Relaxed point defects in SnZr3Dy4O14 (R-3m)

Each is one defect in a periodic cell, named by the atoms that it adds and removes. Nearby atoms may have rearranged, and its site needn't be the most stable one. Unless it was free, the lattice is the bulk crystal's, which may come from another functional.

One O vacancy (Dy16O55Sn4Zr12), relaxed in r2SCAN:
87
Lattice="0 8.541 6.0345 7.3967 -4.2705 6.0345 14.7934 8.541 6.0345" pbc="T T T"
O 1.513 0.991 0.913
O 3.83 0.509 2.236
O 5.405 2.977 2.288
O 2.189 3.105 2.473
Zr 1.889 1.122 2.959
Dy 7.403 4.255 3.057
O 7.398 2 3.828
O 5.184 1.202 5.001
O 3.7 3.926 5.058
O 7.422 4.25 5.324
Dy 5.584 -1.185 5.923
Dy 1.926 5.286 5.951
Dy 11.342 8.439 5.991
Dy 3.453 8.492 6.008
Dy 9.344 -1.008 6.097
Dy 7.411 2.181 6.097
Sn 11.147 2.215 6.06
Dy 5.565 5.331 6.083
Dy 9.278 5.333 6.074
Dy 13.018 5.331 6.251
O 7.382 -0.046 6.75
O 7.41 6.523 6.735
O 3.616 6.349 6.841
O 11.19 6.342 6.885
O 11.144 0.389 6.991
O 5.321 3.02 6.966
O 9.524 3.051 6.984
O 13.239 9.447 6.977
O 12.662 3.093 7.13
O 14.774 6.803 7.16
O 7.411 8.798 7.906
O 10.947 8.924 8.329
O 9.438 11.466 8.329
O 14.804 2.442 8.442
O 5.84 5.211 8.432
O 8.966 5.248 8.471
O 12.597 11.574 8.481
O 7.437 2.386 8.552
O 13.2 5.233 8.558
O 16.431 5.233 8.565
Zr 7.388 6.6 8.865
Zr 11.199 0.014 9.045
Zr 5.581 3.212 9.025
Zr 9.269 3.246 9.034
Zr 12.889 9.593 9.013
Dy 14.544 12.738 9.002
Dy 11.054 6.355 9.121
Zr 5.682 9.58 9.096
Zr 9.1 9.556 9.122
Zr 16.536 3.284 9.213
Zr 14.827 6.332 9.212
Zr 13.064 3.284 9.255
O 14.774 10.355 9.394
O 9.795 1.355 9.611
O 11.089 4.064 9.612
O 5.662 7.562 9.648
O 16.433 7.668 9.635
O 12.818 1.217 9.684
O 13.183 7.64 9.668
O 9.062 7.556 9.771
O 7.247 5.959 10.924
O 8.931 3.314 11.121
O 9.612 9.779 11.07
O 12.71 9.867 11.096
O 16.883 9.884 11.078
O 11.152 12.508 11.086
O 14.791 12.85 11.263
O 16.745 3.415 11.423
O 18.422 6.345 11.394
O 11.189 6.401 11.432
O 12.855 3.444 11.452
O 14.818 6.231 11.502
Sn 14.806 4.113 11.734
Dy 12.96 7.728 12.008
Dy 16.683 7.723 11.989
Sn 18.481 10.712 12.098
Dy 14.835 10.781 12.211
O 14.824 8.687 12.83
O 18.403 8.92 13.026
O 16.941 11.645 13.117
Zr 18.395 8.532 15.063
Dy 18.494 14.817 15.106
O 19.988 9.763 15.417
O 18.534 12.528 15.616
O 16.818 9.754 15.695
O 20.645 11.772 17.156
Sn 22.181 12.798 18.086
